Relaxed surfaces of Mg2MnN2 (C2/m)

Miller indices refer to the conventional cell with roughly a = 9.7 Å, b = 4.2 Å, c = 6.2 Å, beta = 112.5°. A slab's termination, or an adsorbate's site, needn't be the most stable one. Unless it was free, the lattice is the bulk crystal's, which may come from another functional.

A (20-1) slab (12 Mg, 6 Mn and 12 N atoms), relaxed in r2SCAN+rVV10:
30
Lattice="4.2393 0 0 2.1197 6.2109 0 0 0 25.8202" pbc="T T F"
Mg 4.239 0.907 7.102
N 2.12 5.007 7.242
N 2.12 1.237 7.359
Mg 4.239 5.256 7.429
Mn 2.12 3.174 7.622
Mn 2.12 1.123 9.338
N 2.12 3.073 9.489
N 4.239 5.418 9.546
Mg 2.12 5.245 9.566
Mg 4.239 3.234 9.741
Mg 4.239 5.288 11.607
N 4.239 3.115 11.8
Mg 2.12 3.296 11.855
N 2.12 5.467 11.881
Mn 4.239 1.206 12.014
Mn 2.12 5.382 13.805
N 4.239 1.121 13.939
Mg 4.239 3.292 13.965
N 2.12 3.473 14.02
Mg 2.12 1.3 14.213
Mg 2.12 3.354 16.079
N 2.12 1.17 16.274
Mg 4.239 1.343 16.254
N 4.239 3.515 16.331
Mn 4.239 5.465 16.482
Mn 4.239 3.414 18.198
Mg 2.12 1.332 18.391
N 4.239 5.351 18.461
N 4.239 1.581 18.579
Mg 2.12 5.681 18.719

A (010) slab (20 Mg, 10 Mn and 20 N atoms), relaxed in r2SCAN+rVV10:
50
Lattice="6.1662 0 0 -2.428 8.9687 0 0 0 22.7987" pbc="T T F"
N 0.084 1.617 7.086
Mn 5.077 3.17 7.085
N 3.532 4.37 7.141
N 0.206 4.599 7.141
Mn -1.339 5.799 7.086
N 3.655 7.351 7.086
Mg 4.846 0.102 7.156
Mg 1.696 3.047 7.18
Mg 2.043 5.922 7.18
Mg -1.108 8.867 7.156
Mn 3.026 1.346 9.25
Mn 0.712 7.622 9.25
N 4.474 0.041 9.27
Mg 0.178 1.514 9.272
N 1.849 2.871 9.282
Mg 3.254 4.369 9.277
Mg 0.484 4.6 9.277
N 1.89 6.097 9.282
Mg 3.56 7.455 9.272
N -0.736 8.927 9.27
Mg 4.794 0.098 11.399
N 0.016 1.608 11.399
Mg 1.693 2.981 11.399
Mn 5.009 3.128 11.399
N 3.572 4.446 11.399
N 0.166 4.523 11.399
Mn -1.27 5.84 11.399
Mg 2.045 5.987 11.399
N 3.722 7.36 11.399
Mg -1.056 8.871 11.399
N 4.474 0.041 13.529
Mn 3.026 1.346 13.549
Mg 0.178 1.514 13.526
N 1.849 2.871 13.517
Mg 3.254 4.369 13.522
Mg 0.484 4.6 13.522
N 1.89 6.097 13.517
Mg 3.56 7.455 13.526
Mn 0.712 7.622 13.549
N -0.736 8.927 13.529
Mg 4.846 0.102 15.643
Mg 1.696 3.047 15.619
Mg 2.043 5.922 15.619
Mg -1.108 8.867 15.643
N 0.084 1.617 15.712
Mn 5.077 3.17 15.713
N 3.532 4.37 15.658
N 0.206 4.599 15.658
Mn -1.339 5.799 15.713
N 3.655 7.351 15.712
